Relaxed point defects in Ga2Si2O7 (C2/c)

Each is one defect in a periodic cell, named by the atoms that it adds and removes. Nearby atoms may have rearranged, and its site needn't be the most stable one. Unless it was free, the lattice is the bulk crystal's, which may come from another functional.

O in place of one Ga atom (Ga15O57Si16, charge -4, atomic moments summing to 0.9 μB), loosely relaxed in r2SCAN:
88
Lattice="3.3735 0 -8.9344 6.9455 -7.9181 -0.2286 -6.9455 -7.9181 0.2286" pbc="T T T"
Ga 8.991 -7.372 -8.889
Ga 5.528 -11.29 -8.814
Ga 5.448 -3.347 -8.806
Ga 1.978 -7.364 -8.694
O 7.776 -8.589 -8.274
O 4.315 -12.483 -8.19
O 4.265 -4.594 -8.133
O 3.762 -7.171 -7.99
O 0.33 -11.19 -7.881
O 0.932 -8.585 -7.856
O 4.949 -9.696 -7.766
O 0.372 -3.213 -7.809
O 1.351 -13.721 -7.695
O -3.153 -7.17 -7.74
O 1.373 -5.78 -7.637
O -2.046 -9.74 -7.507
Si 4.369 -13.747 -7.181
Si 4.405 -5.876 -7.189
Si 1.071 -9.976 -7.081
Si 1.081 -1.905 -7.04
O 2.618 -10.396 -6.883
O 5.942 -6.199 -6.865
O 2.653 -2.163 -6.806
O -1.01 -6.087 -6.574
Si 7.522 -5.987 -6.466
Si 4.073 -9.903 -6.371
Si 0.531 -5.851 -6.223
O 3.501 -13.5 -5.878
Si -2.775 -9.744 -5.887
O 7.227 -9.763 -5.834
O 8.102 -7.303 -5.822
O 3.572 -5.785 -5.76
O 4.78 -11.111 -5.56
O 0.42 -9.923 -5.595
O 4.812 -3.327 -5.611
O 3.994 -8.554 -5.526
O -1.77 -8.503 -5.398
O 1.101 -7.174 -5.433
O 0.714 -12.617 -5.292
O 0.755 -4.563 -5.304
Ga 2.868 -7.381 -4.693
Ga -0.402 -11.386 -4.582
Ga -0.443 -3.366 -4.583
Ga -0.079 -8.467 -4.462
Ga 7.42 -8.36 -4.485
O -3.495 -9.352 -4.388
Ga 3.79 -4.471 -4.367
Ga 3.703 -12.611 -4.323
O 6.118 -7.262 -3.742
O 2.736 -11.189 -3.624
O 1.991 -8.643 -3.554
O -1.374 -4.705 -3.461
O -1.376 -12.627 -3.386
O 2.684 -3.356 -3.442
O 3.109 -6.062 -3.332
O -0.39 -10.038 -3.221
O -0.648 -7.276 -3.234
O -0.379 -2.096 -3.222
O -3.676 -6.05 -2.935
Si 2.75 -9.851 -2.763
O -5.148 -8.482 -2.811
Si -4.094 -9.711 -2.693
Si -0.678 -13.896 -2.59
Si -0.686 -5.87 -2.548
O 4.263 -9.383 -2.362
O 0.843 -13.505 -2.194
O 0.818 -5.358 -2.202
Si 5.795 -9.831 -2.034
O -2.646 -9.365 -1.982
Si 2.315 -5.877 -1.899
Si -1.151 -9.877 -1.771
Si -4.539 -5.955 -1.615
O 5.429 -6.113 -1.403
O 1.96 -10.023 -1.304
O 2.06 -2.136 -1.27
O 6.523 -8.63 -1.177
O 2.37 -7.232 -1.058
O -1.461 -6.021 -1.098
O 3.051 -12.546 -1.019
O 3.042 -4.712 -1.026
O -1.048 -11.243 -0.948
O -0.438 -8.687 -0.877
O -1.093 -3.259 -0.944
O -4.416 -7.146 -0.54
Ga 1.339 -8.463 -0.249
Ga -2.136 -12.452 -0.149
Ga -5.527 -8.525 -0.056
Ga -2.128 -4.473 -0.098

O in place of one Ga atom (Ga15O57Si16, charge +2, atomic moments summing to 0.9 μB), loosely relaxed in r2SCAN:
88
Lattice="3.3735 0 -8.9344 6.9455 -7.9181 -0.2286 -6.9455 -7.9181 0.2286" pbc="T T T"
Ga 5.644 -3.361 -8.978
Ga 8.997 -7.352 -8.899
Ga 5.436 -11.264 -8.82
Ga 1.939 -7.357 -8.721
O 4.366 -12.557 -8.118
O 3.745 -7.03 -8.083
O 0.362 -11.188 -7.865
O 0.87 -8.591 -7.941
O 7.902 -8.472 -7.909
O 0.279 -3.162 -7.909
O 4.863 -9.706 -7.768
O 4.267 -4.326 -7.819
O 1.443 -13.688 -7.69
O -3.14 -7.242 -7.68
O -2.062 -9.845 -7.589
O 1.36 -5.771 -7.649
Si 4.384 -5.884 -7.143
Si 1.022 -9.904 -7.048
O 5.952 -6.116 -7.037
Si -2.468 -5.926 -6.951
Si 0.98 -2.018 -6.983
Si 4.018 -2.916 -6.884
O 2.544 -10.295 -6.68
O 2.502 -2.519 -6.716
Si 7.477 -5.891 -6.567
O -0.968 -6.356 -6.526
Si 4.066 -9.868 -6.329
Si 0.571 -5.947 -6.204
O 7.994 -7.281 -5.852
O 3.6 -13.616 -5.807
O 7.154 -9.815 -5.791
O 3.634 -5.752 -5.71
O 0.187 -9.793 -5.63
O 4.748 -11.128 -5.518
O 4.186 -8.499 -5.518
O 4.729 -3.247 -5.476
O 1.287 -7.217 -5.439
O 0.698 -12.607 -5.307
O 0.685 -4.627 -5.318
O -2.54 -8.382 -5.152
O -3.396 -7.652 -4.752
Ga 3.046 -7.368 -4.684
Ga -0.391 -11.34 -4.555
Ga -0.433 -3.428 -4.526
Ga 3.776 -12.427 -4.375
Ga 7.319 -8.486 -4.438
Ga 0.379 -8.493 -4.24
Ga 3.792 -4.51 -4.238
O 6.154 -7.277 -3.736
O 2.651 -11.236 -3.598
O 2.667 -3.267 -3.569
O 2.141 -8.644 -3.516
O -0.735 -7.274 -3.488
O -1.361 -12.601 -3.38
O -1.391 -4.698 -3.387
O -4.861 -8.555 -3.259
O 3.171 -6.087 -3.279
O -0.262 -10.035 -3.194
O -0.281 -2.135 -3.138
O -3.617 -6.032 -2.912
Si 2.777 -9.924 -2.694
Si -0.673 -13.884 -2.612
Si -0.701 -5.966 -2.582
Si -4.144 -9.814 -2.526
O 0.869 -13.493 -2.301
O 4.304 -9.567 -2.284
O -2.607 -9.454 -2.174
O 0.816 -5.568 -2.134
Si 5.842 -9.934 -1.953
Si 2.355 -5.991 -1.856
Si 2.344 -13.858 -1.789
Si -1.093 -9.865 -1.781
O 5.488 -6.095 -1.398
O 1.915 -10.026 -1.292
O 1.998 -2.053 -1.315
O -1.58 -6.083 -1.183
O 6.492 -8.665 -1.111
O 3.021 -12.564 -1.048
O 2.526 -7.304 -0.969
O 3.059 -4.731 -1.037
O -0.979 -11.187 -0.892
O -0.438 -8.602 -0.948
O -0.959 -3.327 -0.809
O -4.481 -7.23 -0.647
Ga -2.037 -12.435 -0.151
Ga 1.321 -8.441 -0.24
Ga -2.162 -4.501 -0.117
Ga -5.606 -8.476 0.022

O in place of one Si atom (Ga16O57Si15, charge -2), loosely relaxed in r2SCAN:
88
Lattice="3.3735 0 -8.9344 6.9455 -7.9181 -0.2286 -6.9455 -7.9181 0.2286" pbc="T T T"
Ga 5.61 -11.248 -8.853
Ga 9.029 -7.33 -8.937
Ga 5.435 -3.356 -8.817
Ga 1.896 -7.312 -8.702
O 7.927 -8.53 -8.136
O 3.73 -7.116 -8.061
O 4.606 -12.529 -8.019
O 4.382 -4.555 -7.975
O 0.266 -11.139 -7.885
O 4.878 -9.761 -7.807
O 0.942 -8.591 -7.834
O -3.037 -7.101 -7.834
O 1.431 -13.688 -7.68
O 0.374 -3.187 -7.695
O -2.078 -9.677 -7.568
O 1.31 -5.756 -7.648
Si 4.453 -5.937 -7.184
Si 1.04 -9.963 -7.031
O 5.992 -6.386 -6.896
Si -2.375 -5.914 -6.876
Si 1.02 -1.895 -6.947
O 2.531 -10.581 -6.849
O 2.55 -2.305 -6.591
Si 7.503 -5.939 -6.511
Si 4.002 -10.016 -6.437
O -0.903 -6.397 -6.419
Si -2.855 -9.816 -6.116
Si 0.64 -5.94 -6.134
O 7.115 -9.624 -5.776
O 3.859 -8.611 -5.775
O 3.65 -13.696 -5.715
O 8.175 -7.179 -5.678
O 3.681 -5.799 -5.745
O 0.298 -9.779 -5.574
O 4.758 -11.145 -5.512
O 4.751 -3.151 -5.498
O 0.604 -12.53 -5.414
O -2.749 -8.468 -5.276
O 1.383 -7.152 -5.318
O 0.706 -4.579 -5.29
Ga -0.43 -11.322 -4.555
Ga -0.404 -3.312 -4.582
Ga 3.321 -7.468 -4.509
Ga -3.977 -7.404 -4.453
Ga 3.741 -4.496 -4.407
Ga 3.82 -12.467 -4.251
Ga 7.154 -8.253 -4.286
Ga 0.54 -8.468 -4.165
O 5.248 -7.441 -3.932
O 2.63 -11.219 -3.734
O 2.613 -3.35 -3.59
O -1.424 -12.664 -3.449
O -4.842 -8.708 -3.357
O 2.273 -8.731 -3.433
O -0.631 -7.272 -3.378
O -1.342 -4.653 -3.387
O 3.124 -6.013 -3.273
O -0.257 -10.047 -3.172
O -0.284 -2.053 -3.135
O -3.524 -6.292 -2.979
Si 5.888 -6.225 -3.012
O 0.455 -14.638 -2.895
Si 2.772 -2.007 -2.75
Si -0.664 -5.909 -2.553
Si 2.852 -10.133 -2.543
O -2.628 -9.602 -2.195
O 4.354 -9.567 -2.217
O 0.826 -5.404 -2.176
Si 2.327 -5.889 -1.857
Si -1.102 -9.918 -1.767
Si -1.046 -1.985 -1.678
O -4.188 -6.252 -1.61
O 5.366 -6.117 -1.436
O 3.33 -11.806 -1.339
O 1.781 -9.961 -1.296
O 1.98 -2.086 -1.301
O 6.578 -8.586 -1.174
O -1.478 -5.997 -1.13
O 2.406 -7.213 -0.974
O 3.024 -4.642 -1.042
O -0.991 -11.257 -0.899
O -0.536 -8.636 -0.917
O -3.956 -7.429 -0.835
O -0.786 -3.253 -0.747
Ga 1.263 -8.437 -0.244
Ga -2.15 -12.417 -0.145
Ga -5.498 -8.369 -0.105
Ga -2.113 -4.385 -0.139

O in place of one Si atom (Ga16O57Si15, charge -4), loosely relaxed in r2SCAN:
88
Lattice="3.3735 0 -8.9344 6.9455 -7.9181 -0.2286 -6.9455 -7.9181 0.2286" pbc="T T T"
Ga 5.577 -11.231 -8.914
Ga 9.004 -7.304 -8.935
Ga 5.428 -3.309 -8.834
Ga 1.722 -7.333 -8.719
O 4.537 -12.524 -8.19
O 7.876 -8.491 -8.142
O 3.713 -7.065 -8.108
O 0.3 -11.075 -7.953
O 4.768 -9.762 -7.871
O 4.474 -4.538 -7.915
O -3.121 -7.11 -7.76
O 1.326 -13.67 -7.724
O 0.313 -3.138 -7.722
O -2.11 -9.691 -7.568
O 1.321 -5.695 -7.638
O 1.608 -8.714 -7.535
Si 7.928 -9.782 -7.197
Si 4.458 -5.959 -7.189
Si -2.427 -5.84 -6.961
Si 1.176 -10.091 -6.95
O 5.978 -6.477 -6.853
O 2.585 -10.858 -6.658
O 2.515 -2.288 -6.649
Si 7.483 -5.952 -6.513
Si 4.004 -10.067 -6.447
O -0.945 -6.22 -6.409
Si -2.9 -9.799 -6.132
Si 0.635 -5.872 -6.147
O 3.546 -13.551 -5.892
O 7.162 -9.556 -5.759
O 3.876 -8.676 -5.745
O 8.258 -7.106 -5.652
O 3.676 -5.808 -5.749
O 4.9 -11.144 -5.596
O 0.279 -9.821 -5.589
O 0.483 -12.509 -5.471
O 4.663 -3.129 -5.482
O -2.759 -8.451 -5.318
O 1.333 -7.105 -5.322
O 0.81 -4.51 -5.314
Ga -0.522 -11.317 -4.566
Ga -0.303 -3.262 -4.551
Ga 3.318 -7.462 -4.531
Ga 3.923 -12.424 -4.365
Ga -3.79 -7.252 -4.408
Ga 3.628 -4.478 -4.417
Ga 7.257 -8.162 -4.269
Ga 0.541 -8.471 -4.207
O 5.22 -7.405 -3.918
O 2.702 -11.204 -3.795
O 5.431 -4.714 -3.67
O 2.53 -3.266 -3.617
O 2.271 -8.73 -3.465
O -0.709 -7.367 -3.481
O -1.231 -4.49 -3.394
O -4.767 -8.578 -3.346
O 3.033 -5.979 -3.298
O -0.255 -10.084 -3.184
O -2.938 -6.162 -3.223
O -0.233 -1.949 -3.128
Si 5.854 -6.185 -3.029
O 0.447 -14.509 -2.926
Si -0.999 -5.994 -2.685
Si 2.865 -10.15 -2.579
Si -4.2 -9.855 -2.525
O -2.637 -9.62 -2.236
O 4.362 -9.572 -2.249
O 0.644 -5.597 -2.239
Si 2.165 -5.901 -1.9
Si -1.114 -9.916 -1.795
Si -1.033 -1.953 -1.684
O 5.338 -6.091 -1.455
O 3.292 -11.839 -1.38
O 1.788 -9.935 -1.34
O 1.949 -2.034 -1.317
O 6.54 -8.558 -1.15
O -1.544 -5.984 -1.12
O 2.908 -4.625 -1.099
O -0.567 -8.609 -1
O 2.394 -7.207 -0.998
O -1.035 -11.255 -0.917
O -4.482 -6.995 -0.819
O -0.808 -3.225 -0.74
Ga 1.186 -8.395 -0.282
Ga -2.236 -12.421 -0.215
Ga -2.146 -4.403 -0.192
Ga -5.493 -8.316 -0.039
O -3.505 -7.832 0.022

O in place of one Si atom (Ga16O57Si15, charge -6), loosely relaxed in r2SCAN:
88
Lattice="3.3735 0 -8.9344 6.9455 -7.9181 -0.2286 -6.9455 -7.9181 0.2286" pbc="T T T"
Ga 9.249 -7.462 -8.987
Ga 5.453 -11.227 -8.92
Ga 5.438 -3.282 -8.756
Ga 1.703 -7.35 -8.702
O 4.438 -12.489 -8.098
O 8.026 -8.631 -8.147
O 3.643 -7.203 -8.023
O 4.534 -4.714 -8.019
O 0.344 -11.16 -7.946
O 4.769 -9.741 -7.792
O 0.258 -3.27 -7.775
O 1.331 -13.845 -7.738
O -3.069 -7.163 -7.675
O 1.45 -5.749 -7.566
O 1.252 -8.681 -7.534
O -1.995 -9.84 -7.399
Si 4.457 -6.063 -7.192
Si -2.426 -5.903 -6.969
Si 1.062 -2.037 -7.036
Si 1.069 -10.11 -6.918
O 5.941 -6.694 -6.905
O 2.567 -10.708 -6.662
Si 7.428 -6.107 -6.58
O 2.558 -2.507 -6.631
Si 4.02 -10.062 -6.355
O -0.926 -6.228 -6.428
Si 4.114 -2.083 -6.296
Si 0.633 -5.92 -6.168
O 3.634 -13.668 -5.795
O 7.18 -9.742 -5.841
O 0.357 -12.622 -5.652
O 8.211 -7.23 -5.661
O 3.68 -5.935 -5.739
O 4.85 -11.243 -5.604
O 0.297 -9.968 -5.473
O 4.033 -8.71 -5.509
O 4.748 -3.318 -5.426
O 1.23 -7.197 -5.309
O 0.784 -4.609 -5.259
O -2.8 -8.668 -5.156
Ga 2.994 -7.53 -4.618
Ga -0.402 -3.406 -4.59
Ga -3.889 -7.38 -4.527
Ga 7.256 -8.462 -4.383
Ga 3.728 -4.588 -4.397
Ga 3.766 -12.548 -4.272
Ga -0.338 -11.574 -4.3
Ga 0.341 -8.58 -4.162
O 2.741 -11.106 -3.916
O 6.138 -7.137 -3.837
O 2.586 -3.361 -3.701
O 5.308 -4.734 -3.495
O 2.08 -8.778 -3.449
O -0.728 -7.275 -3.42
O -1.352 -4.698 -3.42
O -4.875 -8.724 -3.272
O 3.12 -6.196 -3.303
O -0.497 -10.009 -3.153
O -0.403 -2.122 -3.218
O -3.691 -6.212 -3.118
O 0.67 -12.648 -2.976
Si 2.626 -2.134 -2.675
Si -0.499 -13.76 -2.631
Si 2.787 -10.192 -2.558
Si -0.653 -5.921 -2.579
O 4.245 -9.478 -2.346
O 0.871 -5.462 -2.283
Si 5.781 -9.891 -1.955
O -2.808 -9.655 -1.992
Ga 1.889 -14.388 -1.935
Si 2.356 -5.957 -1.874
Si -1.245 -9.921 -1.711
O 3.159 -11.647 -1.521
O 5.705 -6.029 -1.367
O 1.75 -2.42 -1.387
O 1.651 -9.914 -1.326
O 6.465 -8.624 -1.318
O -1.381 -5.983 -1.142
O 3.116 -4.745 -1.11
O 2.326 -7.255 -0.957
O -0.668 -8.597 -0.943
O -0.993 -11.204 -0.804
O -1.062 -3.297 -0.833
Ga 1.121 -8.435 -0.256
O -3.512 -7.325 -0.313
O -3.877 -5.872 -0.288
Ga -2.345 -4.529 -0.273
Ga -2.1 -12.511 -0.156

O in place of one Si atom (Ga16O57Si15, charge -1, atomic moments summing to 0.9 μB), loosely relaxed in r2SCAN:
88
Lattice="3.3735 0 -8.9344 6.9455 -7.9181 -0.2286 -6.9455 -7.9181 0.2286" pbc="T T T"
Ga 8.983 -7.322 -8.935
Ga 5.609 -11.334 -8.829
Ga 5.44 -3.352 -8.824
Ga 2.028 -7.343 -8.664
O 7.872 -8.512 -8.136
O 3.827 -7.137 -8.051
O 4.5 -12.506 -7.964
O 4.368 -4.548 -7.994
O 0.266 -11.132 -7.894
O 0.941 -8.58 -7.899
O 4.897 -9.797 -7.815
O -3.067 -7.111 -7.82
O 1.449 -13.668 -7.675
O 0.391 -3.175 -7.727
O -2.087 -9.681 -7.567
O 1.424 -5.781 -7.59
Si 4.487 -5.915 -7.181
Si 1.029 -9.939 -7.059
Si 1.005 -1.877 -6.95
O 6.024 -6.325 -6.865
Si -2.397 -5.918 -6.867
O 2.52 -10.543 -6.85
O 2.541 -2.263 -6.586
Si 4.001 -10.007 -6.452
O -0.891 -6.367 -6.487
Si 7.542 -5.906 -6.493
Si -2.853 -9.814 -6.11
Si 0.644 -5.925 -6.137
O 7.099 -9.624 -5.776
O 3.878 -8.609 -5.771
O 3.69 -5.781 -5.753
O 3.673 -13.716 -5.668
O 8.192 -7.168 -5.674
O 0.274 -9.751 -5.608
O 4.736 -11.131 -5.492
O 4.759 -3.155 -5.509
O 0.674 -12.5 -5.389
O -2.712 -8.468 -5.265
O 1.369 -7.145 -5.327
O 0.691 -4.569 -5.286
Ga -0.414 -11.317 -4.562
Ga 3.313 -7.402 -4.576
Ga -0.413 -3.308 -4.572
Ga -3.964 -7.413 -4.468
Ga 3.761 -4.473 -4.401
Ga 3.822 -12.412 -4.271
Ga 7.147 -8.261 -4.295
Ga 0.461 -8.431 -4.222
O 5.226 -7.452 -3.92
O 2.607 -11.249 -3.634
O 2.654 -3.32 -3.563
O -1.405 -12.667 -3.463
O 2.225 -8.658 -3.485
O -4.828 -8.687 -3.358
O -0.69 -7.254 -3.413
O -1.367 -4.649 -3.355
O 3.123 -5.988 -3.294
O -0.237 -10.031 -3.185
O -0.28 -2.059 -3.127
Si 5.87 -6.23 -3.014
O 0.435 -14.663 -2.893
O -3.568 -6.259 -2.931
Si 2.789 -9.976 -2.67
Si -4.142 -9.888 -2.509
Si -0.672 -5.916 -2.543
O 4.321 -9.681 -2.24
O -2.602 -9.53 -2.173
O 0.826 -5.434 -2.18
Si 2.337 -5.892 -1.869
Si -1.078 -9.902 -1.772
O -4.385 -6.254 -1.722
Si -1.067 -2.019 -1.684
O 5.359 -6.109 -1.437
O 1.91 -10.033 -1.293
O 2.001 -2.036 -1.287
O 6.519 -8.609 -1.161
O 3.284 -12.285 -1.114
O -1.451 -6.058 -1.106
O 2.457 -7.241 -1.022
O 3.018 -4.644 -1.039
O -0.993 -11.251 -0.921
O -0.437 -8.654 -0.922
O -4.086 -7.349 -0.924
O -0.808 -3.288 -0.754
Ga -2.145 -12.406 -0.151
Ga 1.358 -8.473 -0.245
Ga -5.575 -8.387 -0.075
Ga -2.031 -4.46 -0.039

O in place of one Si atom (Ga16O57Si15, charge -3, atomic moments summing to 0.9 μB), loosely relaxed in r2SCAN:
88
Lattice="3.3735 0 -8.9344 6.9455 -7.9181 -0.2286 -6.9455 -7.9181 0.2286" pbc="T T T"
Ga 5.615 -11.32 -8.934
Ga 8.96 -7.305 -8.932
Ga 5.447 -3.336 -8.83
Ga 1.977 -7.304 -8.669
O 4.448 -12.501 -8.177
O 7.851 -8.498 -8.13
O 3.815 -7.117 -8.07
O 4.459 -4.568 -7.962
O 0.285 -11.119 -7.922
O 4.841 -9.79 -7.871
O -3.125 -7.118 -7.788
O 1.356 -13.668 -7.711
O 1.249 -8.654 -7.735
O 0.334 -3.149 -7.701
O -2.113 -9.723 -7.552
O 1.41 -5.729 -7.608
Si 4.495 -13.745 -7.197
Si 7.935 -9.789 -7.188
Si 4.509 -5.947 -7.172
Si 1.119 -10.037 -7.003
O 2.562 -10.735 -6.773
O 6.021 -6.426 -6.807
O 2.525 -2.277 -6.608
Si 4.014 -10.048 -6.472
O -0.937 -6.206 -6.493
Si 7.543 -5.939 -6.483
Si 0.626 -5.862 -6.16
Si -2.883 -9.811 -6.099
O 3.561 -13.557 -5.883
O 3.803 -8.647 -5.804
O 3.686 -5.788 -5.761
O 7.152 -9.576 -5.749
O 8.295 -7.143 -5.674
O 4.831 -11.13 -5.552
O 0.29 -9.802 -5.596
O 4.716 -3.15 -5.489
O 0.586 -12.51 -5.413
O 1.314 -7.114 -5.373
O -2.708 -8.46 -5.295
O 0.771 -4.521 -5.291
Ga 3.304 -7.403 -4.591
Ga -0.366 -3.279 -4.56
Ga -0.462 -11.326 -4.548
Ga -3.782 -7.258 -4.422
Ga 3.689 -4.468 -4.405
Ga 3.852 -12.465 -4.283
Ga 0.466 -8.42 -4.264
Ga 7.326 -8.239 -4.293
O 5.093 -7.431 -3.869
O 2.656 -11.188 -3.749
O 5.476 -4.74 -3.68
O 2.631 -3.252 -3.578
O 2.214 -8.631 -3.511
O -0.696 -7.282 -3.465
O -1.268 -4.508 -3.36
O -4.741 -8.599 -3.328
O 3.006 -5.943 -3.334
O -0.267 -10.039 -3.191
O -3.111 -6.169 -3.169
O -0.242 -1.981 -3.121
O 0.393 -14.611 -2.975
Si 5.818 -6.24 -3.045
Si 2.793 -9.979 -2.718
Si -0.844 -5.93 -2.617
Si -4.144 -9.843 -2.491
O 4.318 -9.654 -2.276
O 0.717 -5.504 -2.186
O -2.613 -9.507 -2.125
Si 2.238 -5.873 -1.896
Si -1.08 -9.883 -1.771
Si -1.078 -1.996 -1.699
O 1.878 -9.978 -1.359
O 5.361 -6.088 -1.448
O 1.977 -2.017 -1.287
O 3.246 -12.23 -1.212
O 6.475 -8.596 -1.145
O -1.472 -6.042 -1.105
O 2.971 -4.615 -1.093
O -0.452 -8.614 -0.963
O 2.452 -7.203 -1.023
O -4.69 -7.012 -1.01
O -1.016 -11.231 -0.92
O -0.833 -3.254 -0.746
Ga 1.325 -8.444 -0.28
Ga -2.178 -12.413 -0.195
O -3.794 -7.512 -0.09
Ga -2.122 -4.458 -0.143
Ga -5.626 -8.403 -0.008

O in place of one Si atom (Ga16O57Si15, charge -5, atomic moments summing to 0.7 μB), loosely relaxed in r2SCAN:
88
Lattice="3.3735 0 -8.9344 6.9455 -7.9181 -0.2286 -6.9455 -7.9181 0.2286" pbc="T T T"
Ga 9.176 -7.467 -8.973
Ga 5.458 -11.258 -8.938
Ga 5.406 -3.257 -8.792
Ga 1.779 -7.322 -8.695
O 7.939 -8.604 -8.162
O 4.426 -12.472 -8.081
O 3.694 -7.182 -8.044
O 4.493 -4.663 -8.02
O 0.311 -11.159 -7.898
O 4.758 -9.759 -7.803
O 0.246 -3.27 -7.778
O 1.349 -13.77 -7.668
O -3.108 -7.128 -7.728
O 1.365 -8.685 -7.559
O 1.484 -5.724 -7.557
O -2.022 -9.807 -7.449
Si 4.456 -6.017 -7.202
Si 1.007 -2.013 -7.05
Si -2.434 -5.901 -6.981
Si 1.092 -10.087 -6.941
O 5.959 -6.564 -6.868
O 2.518 -2.438 -6.654
O 2.554 -10.73 -6.626
Si 7.456 -6.045 -6.511
Si 4.011 -10.06 -6.366
O -0.927 -6.225 -6.443
Si 4.069 -2.025 -6.364
Si 0.632 -5.904 -6.178
O 7.127 -9.734 -5.857
O 3.632 -13.674 -5.8
O 3.686 -5.919 -5.739
O 4.815 -11.228 -5.56
O 8.2 -7.228 -5.648
O 0.249 -9.882 -5.536
O 4.025 -8.696 -5.54
O 4.687 -3.294 -5.493
O 0.474 -12.625 -5.424
O 1.242 -7.174 -5.31
O 0.782 -4.593 -5.266
O -2.775 -8.645 -5.194
Ga 3.011 -7.52 -4.623
Ga -3.878 -7.377 -4.555
Ga -0.416 -3.412 -4.587
Ga -0.506 -11.389 -4.532
Ga 7.252 -8.483 -4.405
Ga 3.728 -4.594 -4.403
Ga 3.758 -12.531 -4.289
Ga 0.372 -8.542 -4.159
O 2.612 -11.182 -3.878
O 6.08 -7.213 -3.81
O 2.617 -3.376 -3.688
O 2.103 -8.777 -3.464
O -1.501 -12.599 -3.363
O -0.751 -7.297 -3.422
O -1.357 -4.705 -3.425
O -4.857 -8.742 -3.348
O 3.184 -6.168 -3.296
O -0.416 -10.068 -3.167
O -0.355 -2.137 -3.209
O -3.652 -6.228 -3.135
Si 2.663 -2.112 -2.708
Si -0.723 -13.848 -2.601
Si 2.792 -10.22 -2.566
Si -0.658 -5.933 -2.594
O 0.746 -13.277 -2.376
O 4.265 -9.53 -2.417
O 0.88 -5.502 -2.323
O -2.755 -9.626 -2.083
Si 5.799 -9.888 -1.966
Si 2.367 -5.955 -1.876
Si -1.212 -9.931 -1.734
Ga -4.853 -6.613 -1.684
O 3.192 -11.665 -1.518
O 5.435 -6.103 -1.39
O 1.802 -2.346 -1.404
O 1.667 -9.933 -1.335
O 6.437 -8.585 -1.336
O -1.372 -5.977 -1.147
O 3.065 -4.713 -1.092
O -0.625 -8.612 -0.97
O 2.359 -7.261 -0.971
O -1.04 -11.236 -0.833
O -1.026 -3.272 -0.811
Ga 1.158 -8.447 -0.265
Ga -2.312 -4.508 -0.258
O -3.458 -7.323 -0.177
O -3.862 -5.869 -0.244
Ga -2.158 -12.495 -0.113

Ga in place of one O atom (Ga17O55Si16, charge +1), loosely relaxed in r2SCAN:
88
Lattice="3.3735 0 -8.9344 6.9455 -7.9181 -0.2286 -6.9455 -7.9181 0.2286" pbc="T T T"
Ga 8.894 -7.443 -8.964
Ga 5.698 -11.144 -8.928
Ga 5.439 -3.362 -8.787
Ga 1.992 -7.401 -8.693
Ga 3.679 -11.93 -8.345
O 7.806 -8.638 -8.194
O 4.346 -4.595 -8.057
O 3.744 -7.149 -7.983
O 0.308 -11.23 -7.852
O 0.94 -8.651 -7.903
O 0.435 -3.266 -7.85
O 1.272 -13.809 -7.675
O -3.262 -7.305 -7.69
O 1.334 -5.844 -7.676
O 5.093 -9.437 -7.623
O -2.009 -9.721 -7.498
Si 4.432 -5.912 -7.158
Si 4.222 -13.887 -7.136
Si 1.078 -10 -7.078
O 2.706 -10.471 -7.007
Si 1.056 -1.991 -7.02
O 5.934 -6.34 -6.723
O -1.11 -6.113 -6.737
O 2.594 -2.328 -6.65
Si 4.141 -9.807 -6.362
Si 7.495 -6.028 -6.421
Si 0.445 -5.905 -6.292
Si -2.822 -9.875 -6.067
O 7.176 -9.79 -5.832
O 3.572 -5.746 -5.762
O 8.241 -7.291 -5.674
O 3.589 -13.746 -5.638
O 4.734 -11.141 -5.585
O 0.407 -9.871 -5.58
O 1.074 -7.19 -5.461
O 4.831 -3.238 -5.525
O 3.901 -8.588 -5.402
O 0.645 -4.633 -5.355
O 0.755 -12.63 -5.301
O -2.689 -8.568 -5.156
Ga 2.862 -7.257 -4.747
Ga -0.342 -11.389 -4.557
Ga -0.447 -3.424 -4.587
Ga 7.343 -8.519 -4.437
Ga -3.878 -7.397 -4.397
Ga 3.833 -4.489 -4.359
Ga 3.724 -12.398 -4.299
Ga 0.269 -8.497 -4.229
O 6.275 -7.251 -3.7
O 2.646 -11.096 -3.633
O 2.701 -3.276 -3.626
O 2.032 -8.506 -3.485
O -1.347 -12.609 -3.366
O -0.891 -7.328 -3.449
O -1.441 -4.694 -3.412
O 3.164 -6.035 -3.329
O -4.783 -8.636 -3.218
O -0.224 -2.159 -3.192
O -0.26 -10.105 -3.134
O -3.848 -6.059 -3.038
Si 2.833 -9.753 -2.771
Si -0.668 -13.875 -2.556
Si -0.75 -5.969 -2.624
O 4.391 -9.431 -2.475
Si -4.133 -9.931 -2.435
O 0.783 -5.541 -2.351
O 0.808 -13.408 -2.03
Si 5.874 -9.897 -2.023
O -2.596 -9.63 -2.002
Si 2.297 -5.884 -1.943
Si 2.376 -13.823 -1.805
Si -1.053 -9.97 -1.7
O 5.368 -6.13 -1.407
O 2.145 -9.813 -1.29
O 1.958 -2.102 -1.256
O 6.545 -8.633 -1.208
O -1.484 -6.121 -1.16
O 2.944 -4.578 -1.163
O 3.161 -12.555 -1.124
O -0.378 -8.744 -0.859
O 2.474 -7.106 -0.941
O -0.975 -3.293 -0.898
O -1.002 -11.352 -0.758
O -4.457 -7.215 -0.667
Ga 1.42 -8.367 -0.191
Ga -2.337 -12.574 -0.149
Ga -2.038 -4.539 -0.119
Ga -5.59 -8.458 0.015
